Relaxed structures: amorphous Ni61Ta25Si14

A learned potential made each cell by melting and quenching, and DFT then relaxed it at 0 K.

A cell of the glass, with its volume free (Ni60Si14Ta24), relaxed in r2SCAN:
98
Lattice="10.6935 0 0 0 10.6935 0 0 0 10.6935" pbc="T T T"
Ni 9.363 6.049 0.019
Si 5.134 7.819 0.226
Si 0.839 6.694 0.321
Ni 6.593 3.056 0.631
Ni 2.88 7.772 0.608
Ni 4.658 10.085 0.628
Ni 2.476 1.165 0.69
Ni 7.159 9.385 0.701
Si 4.566 1.941 0.781
Ni 0.271 4.399 0.859
Ta 4.989 5.256 0.922
Ni 0.554 8.863 1.123
Ta 9.145 10.561 1.53
Ta 7.92 4.98 1.646
Ni 2.335 5.641 1.727
Ni 8.936 7.891 1.698
Ni 6.369 0.777 1.79
Ni 0.014 2.038 1.824
Ni 6.595 7.434 2.049
Ni 2.822 9.562 2.176
Ta 2.38 3.211 2.308
Ni 8.269 2.364 2.394
Si 1.048 0.198 2.479
Ta 10.483 6.204 2.718
Si 5.665 9.515 2.731
Ta 4.155 7.266 2.801
Ta 5.586 3.126 2.928
Ni 1.631 7.7 3.01
Ta 3.857 0.794 3.147
Ni 10.345 3.807 3.271
Ni 10.298 9.147 3.393
Ni 7.889 9.468 3.404
Ni 6.168 5.519 3.513
Ni 3.811 4.931 3.612
Si 8.126 6.71 3.722
Si 7.074 1.113 3.875
Ni 1.397 1.925 4.194
Ta 9.689 0.96 4.263
Ta 8.067 3.884 4.443
Ni 6.309 7.919 4.45
Ni 1.686 9.853 4.465
Ta 1.56 4.889 4.748
Si 3.525 2.898 4.857
Ni 2.707 7.354 5.034
Si 0.425 7.622 5.048
Ta 4.282 9.286 5.011
Ni 5.283 1.17 5.287
Ni 5.526 3.863 5.321
Ni 9.826 5.548 5.26
Ni 10.288 3.003 5.582
Ta 4.831 6.213 5.629
Ni 8.733 7.824 5.581
Ni 3.006 0.725 5.775
Ni 7.276 5.919 5.799
Ta 7.147 10.064 5.79
Ni 10.17 9.666 5.857
Ni 7.301 2.15 6.037
Ni 0.701 0.909 6.355
Ni 1.909 3.032 6.461
Ni 1.548 6.402 6.927
Ni 6.162 8.02 6.89
Ta 2 9.295 6.923
Ni 8.596 4.044 6.978
Ni 4.236 2.339 7.171
Si 0.069 4.607 7.191
Ta 8.994 0.958 7.256
Ni 3.677 7.471 7.313
Ni 4.601 10.173 7.252
Ni 6.279 4.321 7.434
Ni 3.712 4.744 7.358
Si 10.447 7.958 7.502
Ni 8.477 9.09 7.675
Si 6.112 1.142 7.798
Ta 8.345 6.383 8.045
Ni 10.667 2.366 8.205
Ni 0.096 10.217 8.319
Ta 2.236 1.272 8.407
Ni 1.698 4.065 8.626
Ni 7.594 2.645 8.652
Ta 5.602 6.333 8.713
Ni 0.218 6.224 8.873
Ta 6.406 9.385 9.032
Ni 1.411 8.251 9.234
Ni 3.898 8.837 9.192
Ta 4.997 3.412 9.303
Ni 9.694 4.247 9.251
Ni 4.326 0.771 9.383
Ta 2.948 6.037 9.447
Ni 8.656 0.067 9.579
Ni 7.344 4.763 9.82
Ta 9.477 8.476 10.018
Ni 6.601 0.967 10.144
Si 0.941 2.628 10.354
Ni 0.276 0.405 10.516
Ni 7.275 7.102 10.462
Si 2.36 9.873 10.454
Ta 8.973 2.415 10.668
Ni 2.941 3.735 10.664

A cell of the glass, with its volume free (Ni62Si14Ta26), relaxed in r2SCAN:
102
Lattice="10.8735 0 0 0 10.8735 0 0 0 10.8735" pbc="T T T"
Ni 10.48 8.565 0.081
Si 5.475 1.397 0.198
Ni 4.646 6.283 0.182
Ta 2.028 6.833 0.273
Ni 0.355 0.045 0.483
Ta 3.157 0.045 0.663
Ni 1.555 2.299 0.736
Ni 7.107 0.066 0.762
Ni 2.875 4.51 0.901
Ni 0.335 4.64 0.912
Ni 8.12 8.746 0.913
Si 5.785 9.062 0.938
Ta 5.391 3.93 1.154
Ta 8.433 4.27 1.38
Ni 3.679 8.415 1.511
Ni 9.053 0.786 1.708
Ta 6.745 6.686 1.81
Ta 10.098 6.811 1.774
Ni 10.358 2.576 1.851
Ni 1.482 9.029 1.999
Ni 6.815 2.059 2.117
Ni 5.209 0.099 2.238
Ni 10.017 9.593 2.206
Ni 3.459 1.862 2.416
Si 3.907 6.156 2.353
Ni 1.493 6.089 2.588
Ta 1.006 0.704 2.742
Ta 1.596 3.659 2.952
Ni 4.103 4.045 3.217
Ni 5.266 8.614 3.183
Ta 7.512 10.133 3.152
Ni 10.085 4.34 3.326
Ni 8.849 7.928 3.492
Ni 6.629 4.14 3.567
Si 8.339 5.722 3.642
Ta 3.376 10.242 3.738
Ta 8.519 2.337 3.83
Ni 2.822 7.691 3.754
Ni 9.806 0.254 4.15
Ni 5.133 6.357 4.242
Ta 5.5 1.666 4.315
Ta 0.532 8.956 4.278
Ni 0.099 2.418 4.706
Ta 10.863 6.274 4.668
Ni 2.581 5.277 4.767
Ni 6.813 8.096 4.756
Ni 1.418 0.389 5.14
Ta 2.914 2.48 5.147
Ni 7.642 0.523 5.392
Ni 4.8 4.207 5.42
Ni 8.808 9.293 5.412
Si 5.8 9.967 5.387
Ni 4.013 8.569 5.6
Si 6.797 5.273 5.663
Ni 8.479 6.825 5.678
Ta 9.275 4.304 5.918
Ni 7.044 2.987 5.987
Si 1.061 4.125 6.023
Ni 1.81 7.309 5.951
Si 3.912 6.385 6.28
Si 10.445 10.649 6.281
Ta 3.716 0.218 6.537
Ni 9.234 1.824 6.597
Ni 5.953 7.001 6.748
Ni 1.676 9.517 6.799
Si 4.982 2.527 6.913
Ta 10.241 8.031 7.021
Ni 6.182 0.528 7.257
Ta 1 1.733 7.335
Ni 7.401 8.665 7.261
Ni 2.925 4.736 7.371
Ni 0.342 5.751 7.457
Ni 5.743 4.638 7.657
Ni 4.923 9.107 7.797
Ni 8.747 10.503 7.751
Ni 10.456 3.539 7.95
Ta 8.238 6.299 8.124
Ni 3.168 2.448 8.203
Ni 8.073 3.632 8.19
Ta 2.183 7.351 8.395
Si 7.872 1.488 8.55
Ni 4.534 6.577 8.636
Si 2.857 9.938 8.714
Ta 0.117 10.066 8.881
Ni 4.45 0.514 9.138
Ni 5.779 2.643 9.102
Ni 8.795 8.537 9.26
Ta 6.65 10.029 9.385
Ta 1.425 4.326 9.528
Si 4.116 4.487 9.478
Ni 1.78 1.027 9.586
Si 10.64 6.689 9.566
Ni 9.535 4.635 9.924
Ni 6.428 7.603 9.941
Ta 6.79 4.969 9.961
Ta 10.3 2.153 10.127
Ni 4.229 8.664 10.059
Ni 8.992 0.008 10.214
Ni 1.818 9.149 10.491
Ni 3.613 2.52 10.579
Ni 7.715 2.404 10.68
Ni 8.539 6.68 10.745

A cell of the glass, with its volume free (Ni60Si14Ta24), relaxed in r2SCAN:
98
Lattice="10.703 0 0 0 10.703 0 0 0 10.703" pbc="T T T"
Ni 3.112 8.712 0.093
Ni 1.508 10.275 0.437
Ta 9.029 3.935 0.584
Ni 0.76 5.195 0.626
Ta 5.637 9.371 0.596
Si 4.439 6.964 0.653
Ni 3.329 5.07 0.751
Ni 8.554 6.365 0.795
Ta 0.068 7.778 0.839
Ni 7.986 8.717 0.934
Ni 9.969 10.22 1.015
Ta 6.192 4.878 1.132
Ni 2.414 2.944 1.22
Ni 2.244 6.992 1.723
Ta 3.459 0.406 1.787
Ni 4.892 2.52 1.759
Ni 7.311 2.551 1.781
Si 6.05 0.715 2.127
Si 9.443 1.654 2.131
Ni 0.261 3.408 2.247
Ni 6.314 7.403 2.186
Ni 1.006 1.061 2.301
Ni 8.002 10.542 2.417
Si 9.95 5.569 2.528
Ni 3.977 8.444 2.462
Si 4.191 4.226 2.725
Ta 1.491 9.336 2.981
Ta 8.915 8.199 3.136
Ta 1.887 5.001 3.194
Ni 7.724 5.758 3.153
Ni 2.588 2.284 3.476
Ni 8.802 3.636 3.464
Ni 0.557 7.14 3.45
Ni 10.032 10.601 3.629
Ni 6.293 3.711 3.672
Ta 5.918 9.395 3.704
Ni 4.964 1.363 4.017
Ta 5.075 6.249 4.091
Ta 7.674 1.493 4.327
Ni 10.623 2.209 4.331
Ni 3.564 10.042 4.33
Ni 2.809 7.429 4.443
Ni 4.148 3.612 4.837
Ni 7.119 7.456 4.909
Ni 1.396 0.394 4.967
Ni 9.466 6.505 4.993
Ni 8.097 9.789 4.973
Si 10.322 4.346 5.055
Ni 10.679 8.753 5.099
Ni 1.695 3.555 5.421
Si 3.207 1.703 5.538
Ni 1.074 6.038 5.489
Ta 7.568 4.873 5.572
Ni 4.772 8.26 5.779
Ni 9.79 0.644 5.901
Ni 6.096 2.423 5.888
Si 3.165 5.267 5.873
Si 2.524 9.111 6.111
Ni 8.928 2.861 6.165
Ta 5.253 0.021 6.289
Ni 5.278 4.596 6.61
Si 6.111 6.694 6.926
Si 9.224 9.367 6.91
Ni 6.858 8.946 7.039
Ni 3 7.034 7.113
Ni 0.708 10.087 7.077
Ni 9.788 4.992 7.227
Ni 8.487 7.088 7.194
Ni 3.167 3.26 7.337
Ta 0.374 7.465 7.329
Ni 2.926 0.635 7.393
Ta 7.851 0.981 7.443
Ta 0.554 2.3 7.389
Ni 1.564 5.072 7.63
Ni 7.124 3.482 7.719
Ta 5.061 2.08 8.31
Ni 2.428 8.939 8.419
Ta 4.822 8.054 8.748
Ni 9.819 0.253 8.882
Ni 9.097 2.758 8.885
Ta 4.723 5.229 8.946
Si 6.244 10.347 8.891
Si 1.408 0.234 8.999
Ta 7.774 5.435 8.994
Si 0.054 4.327 9.23
Ta 8.359 8.692 9.298
Ni 4.064 10.39 9.324
Ni 10.072 6.502 9.427
Ni 0.23 8.9 9.432
Ni 2.237 3.812 9.565
Ta 2.214 6.587 9.652
Ni 2.889 1.543 10.031
Ni 6.829 3.137 10.086
Ni 4.436 3.3 10.395
Ni 6.536 7.05 10.443
Ta 7.999 0.817 10.598
Ni 5.432 1.145 10.64
Ta 0.372 1.997 10.663

A cell of the glass, with its volume free (Ni62Si14Ta26), relaxed in r2SCAN:
102
Lattice="10.863 0 0 0 10.863 0 0 0 10.863" pbc="T T T"
Ni 5.596 2.627 0.057
Ni 8.276 3.075 0.14
Ta 0.978 9.125 0.051
Ni 2.707 6.824 0.182
Ta 6.276 9.084 0.279
Ni 6.624 4.928 0.451
Ni 3.217 2.713 0.615
Ni 10.662 3.487 0.77
Si 4.946 6.791 0.75
Ta 7.234 0.953 1.032
Ni 4.329 4.664 1.139
Ni 7.235 7.112 1.467
Ta 1.118 1.336 1.596
Ta 1.89 4.728 1.612
Ta 8.871 5.151 1.591
Si 3.863 0.909 1.742
Ta 3.373 9.096 1.739
Ni 9.83 10.762 1.805
Ta 9.77 8.068 1.892
Si 9.411 2.185 2.201
Ni 1.312 7.41 2.153
Ni 7.396 3.324 2.336
Ni 7.719 9.53 2.265
Ni 5.143 2.679 2.47
Ni 5.511 10.487 2.484
Ni 3.619 6.683 2.587
Ni 10.667 5.729 2.928
Si 0.755 9.688 2.861
Ta 5.949 5.309 3.025
Si 5.6 8.116 2.994
Ni 2.701 2.378 3.15
Ni 0.335 3.367 3.349
Ni 7.226 1.152 3.492
Ni 3.666 4.401 3.472
Ni 2.661 10.757 3.528
Ni 10.621 0.969 3.854
Ta 7.931 7.349 3.942
Ni 9.418 9.623 4.025
Ni 1.859 5.742 4.1
Ni 8.795 2.596 4.428
Ni 8.841 5.02 4.409
Ta 4.724 1.194 4.466
Ni 6.481 3.311 4.548
Ta 2.415 8.24 4.486
Ni 4.541 9.383 4.556
Ta 7.017 9.963 4.732
Ta 10.655 7.43 4.798
Ni 4.378 6.625 4.889
Si 1.747 1.379 4.989
Ni 0.559 10.002 5.226
Si 0.106 4.791 5.336
Ni 2.301 3.589 5.401
Si 4.551 4.254 5.442
Ni 6.607 5.544 5.485
Ni 10.83 2.541 5.733
Ta 9.201 0.606 5.998
Ni 2.796 10.513 5.987
Ni 6.862 1.506 6.078
Si 8.475 6.557 6.324
Ta 6.101 7.917 6.426
Ni 9.257 8.826 6.414
Ta 2.16 6.169 6.557
Ni 5.105 10.504 6.587
Ni 4.148 1.932 6.693
Ta 8.475 3.768 6.764
Ni 3.637 8.331 6.847
Si 1.075 8.678 6.975
Ni 5.909 3.627 7.077
Ni 4.61 5.758 7.205
Ni 7.325 10.242 7.246
Ni 1.878 1.677 7.329
Ni 0.726 4.06 7.507
Si 3.072 3.722 7.592
Si 10.564 1.901 7.916
Ni 7.02 5.735 7.869
Ta 10.437 6.318 7.88
Ni 8.299 1.726 8.287
Ni 9.449 10.535 8.333
Ta 5.88 1.37 8.418
Ta 3.208 10.495 8.383
Ta 8.083 8.308 8.632
Ni 5.529 9.17 8.657
Ni 1.943 7.768 8.845
Si 4.142 7.177 8.883
Ni 10.573 8.627 8.918
Ni 2.323 5.345 9.016
Ni 0.827 0.115 9.061
Ni 7.088 3.614 9.125
Ni 3.681 2.082 9.233
Ni 9.826 3.706 9.195
Ta 4.813 4.541 9.47
Si 8.386 5.366 9.645
Ni 7.359 10.73 9.637
Ta 1.39 2.885 9.79
Ni 6.303 6.89 9.828
Ni 3.708 8.929 10.243
Ta 9.794 1.145 10.397
Ta 0.327 5.899 10.511
Ni 4.959 0.239 10.576
Ni 9.082 7.183 10.58
Ni 2.541 0.323 10.773
Ni 9.013 9.536 10.806

A cell of the glass, with its volume free (Ni60Si14Ta24), relaxed in r2SCAN:
98
Lattice="10.699 0 0 0 10.699 0 0 0 10.699" pbc="T T T"
Ta 1.697 4.92 0.074
Ni 4.962 9.012 0.221
Ta 6.968 2.58 0.291
Ta 3.898 0.78 0.406
Ni 7.282 8.296 0.531
Ni 9.802 1.646 0.553
Ni 3.544 7.004 0.709
Ta 9.504 4.241 0.784
Ni 7.126 5.353 1.278
Ni 9.154 6.912 1.28
Ta 0.92 7.706 1.251
Ta 1.357 0.528 1.62
Ni 3.095 2.856 1.573
Ta 4.681 4.712 1.628
Ni 7.79 0.904 1.826
Ni 0.707 3.168 1.767
Ta 9.378 9.623 1.899
Ni 3.31 9.353 2.049
Ta 5.963 10.03 2.219
Ni 5.605 2.278 2.394
Ni 2.319 5.178 2.391
Ni 0.046 5.574 2.463
Ni 5.532 7.091 2.509
Ni 7.992 3.263 2.551
Si 3.171 7.187 2.85
Ni 7.723 8.134 2.951
Ni 3.624 1.007 3.104
Ta 9.865 1.578 3.248
Ta 8.385 5.827 3.437
Ni 10.151 7.714 3.549
Ni 6.26 4.481 3.603
Ta 1.898 3.214 3.881
Ni 1.725 8.762 3.955
Ni 7.933 10.469 3.984
Ni 10.031 3.889 4.081
Ni 4.007 5.337 4.112
Si 1.728 0.444 4.152
Ni 5.628 0.636 4.307
Ni 10.385 10.027 4.3
Ni 5.942 8.889 4.359
Si 4.612 2.881 4.464
Ta 1.458 6.168 4.707
Si 5.965 6.573 4.832
Ni 3.896 7.73 4.828
Ta 7.345 2.199 4.901
Ni 0.33 1.933 5.503
Ni 8.1 4.383 5.452
Ni 9.774 6.164 5.524
Ta 8.247 8.339 5.464
Ni 2.96 1.668 5.66
Ta 4.07 10.086 5.691
Si 9.176 0.502 5.893
Ni 5.519 4.527 5.909
Ni 2.981 4.085 5.961
Ni 10.688 8.321 5.993
Ni 0.563 4.171 6.235
Si 2.172 8.22 6.234
Ni 6.822 10.286 6.194
Ni 5.392 1.86 6.575
Ni 7.437 6.303 6.627
Ta 1.187 10.622 6.638
Ni 5.56 8.099 6.674
Ni 9.25 2.699 6.902
Ta 3.756 6.292 6.967
Ni 0.918 6.37 7.33
Si 9.384 5.017 7.421
Ni 9.154 9.754 7.607
Ni 1.69 2.361 7.736
Ta 6.939 3.755 7.703
Ni 9.298 7.336 7.849
Si 3.556 1.064 7.863
Ni 4.31 3.679 7.92
Ta 7.505 0.969 8.032
Ni 3.086 9.241 7.978
Si 2.122 4.592 8.091
Ni 5.288 10.228 8.104
Ni 5.841 6.027 8.203
Ta 7.036 8.448 8.613
Ta 0.623 8.69 8.562
Ta 10.403 1.212 8.805
Ni 0.111 4.008 8.922
Ni 4.499 7.799 8.939
Ni 5.374 1.858 9.124
Ni 2.002 0.265 9.294
Ni 8.692 3.079 9.313
Ni 2.189 7.066 9.375
Ni 3.845 5.428 9.548
Ta 8.103 5.876 9.637
Ni 10.578 6.382 9.856
Ni 5.906 4.423 9.951
Si 3.839 3.217 10.125
Si 9.294 8.295 10.149
Ni 8.544 10.497 10.133
Si 6.319 10.672 10.25
Ni 1.527 2.408 10.324
Si 2.655 9.126 10.46
Si 5.705 6.723 10.608
Ni 0.149 10.011 10.598

A cell of the glass, with its volume free (Ni62Si14Ta26), relaxed in r2SCAN:
102
Lattice="10.863 0 0 0 10.863 0 0 0 10.863" pbc="T T T"
Ni 2.577 3.391 0.182
Ni 6.863 4.541 0.244
Ta 5.375 2.608 0.313
Ta 1.7 8.172 0.367
Ni 0.773 10.786 0.435
Ni 8.321 2.494 0.536
Ni 8.126 6.981 0.467
Ni 4.934 0.032 0.554
Si 2.902 1.224 1
Ni 0.307 2.554 1.236
Ni 3.155 6.008 1.239
Ta 5.7 6.522 1.177
Ni 9.614 0.457 1.281
Ni 6.346 8.927 1.303
Ni 3.98 8.374 1.535
Ta 7.171 0.513 1.559
Ta 1.046 5.056 1.6
Ta 8.957 4.754 1.694
Ni 8.541 9.15 1.923
Ni 4.753 4.363 1.961
Ni 10.232 7.104 2.133
Ni 2.445 10.125 2.069
Ni 4.853 1.656 2.437
Ni 2.603 2.985 2.482
Ni 6.854 3.236 2.459
Ni 0.063 9.455 2.514
Si 9.015 2.275 2.742
Ni 7.899 6.754 2.807
Ni 1.941 7.555 2.791
Ta 0.814 0.992 3.063
Ta 4.724 10.125 3.238
Ni 10.541 3.772 3.475
Ni 3.085 5.279 3.504
Si 4.068 7.29 3.528
Ni 9.228 0.229 3.576
Ni 6.138 8.004 3.688
Ni 7.095 10.148 3.742
Ni 3.143 1.157 4.003
Ni 0.612 5.896 4.038
Ni 4.482 3.216 4.133
Ta 5.992 5.285 4.11
Ta 8.894 8.565 4.298
Ta 6.564 1.61 4.423
Si 9.239 5.709 4.397
Si 0.564 8.246 4.437
Ni 2.434 9.596 4.513
Ni 8.26 3.669 4.59
Ta 1.882 3.54 4.781
Ta 10.17 1.994 5.334
Ni 10.706 10.263 5.258
Ni 7.533 6.884 5.434
Ta 2.288 6.751 5.644
Ni 4.23 0.001 5.749
Si 1.696 0.731 5.68
Ni 4.89 7.245 5.699
Si 8.473 10.848 5.731
Ni 3.995 4.865 5.816
Ni 6.159 3.55 5.945
Ni 10.597 4.426 5.916
Ta 6.323 9.37 6.031
Ni 10.323 6.984 6.216
Ta 3.851 2.36 6.58
Si 3.625 8.925 6.567
Ni 1.233 8.965 6.702
Ni 6.042 1.301 6.838
Ni 8.164 2.265 6.766
Ta 8.301 4.836 6.991
Ni 6.019 5.699 6.996
Ni 1.382 2.518 7.161
Ni 1.729 4.922 7.247
Ni 10.738 0.579 7.467
Ta 9.533 9.166 7.544
Si 7.33 7.476 7.593
Ni 2.486 0.231 7.767
Ni 7.688 0.033 7.851
Si 10.141 2.852 8.003
Ta 3.824 6.037 8.063
Ni 5.267 8.107 8.207
Ni 10.402 5.174 8.264
Ta 5.809 3.554 8.44
Ta 4.934 10.676 8.394
Ta 0.791 7.242 8.564
Ni 2.841 8.658 8.618
Si 2.968 3.662 8.774
Ni 9.026 7.145 8.944
Si 0.83 9.917 9.045
Ni 8.1 3.083 9.12
Ni 6.452 6.277 9.442
Ni 3.845 1.701 9.476
Ta 1.198 1.737 9.649
Ta 9.31 0.694 9.714
Ni 6.734 1.102 9.781
Si 8.588 5.145 9.826
Ta 7.375 9.212 9.756
Ni 1.821 5.385 9.893
Ni 10.458 3.756 10.206
Ni 3.725 7.086 10.198
Ni 2.86 10.431 10.229
Ni 4.48 4.841 10.3
Si 4.787 8.935 10.331
Ni 10.497 6.205 10.716
Ta 9.952 8.818 10.758
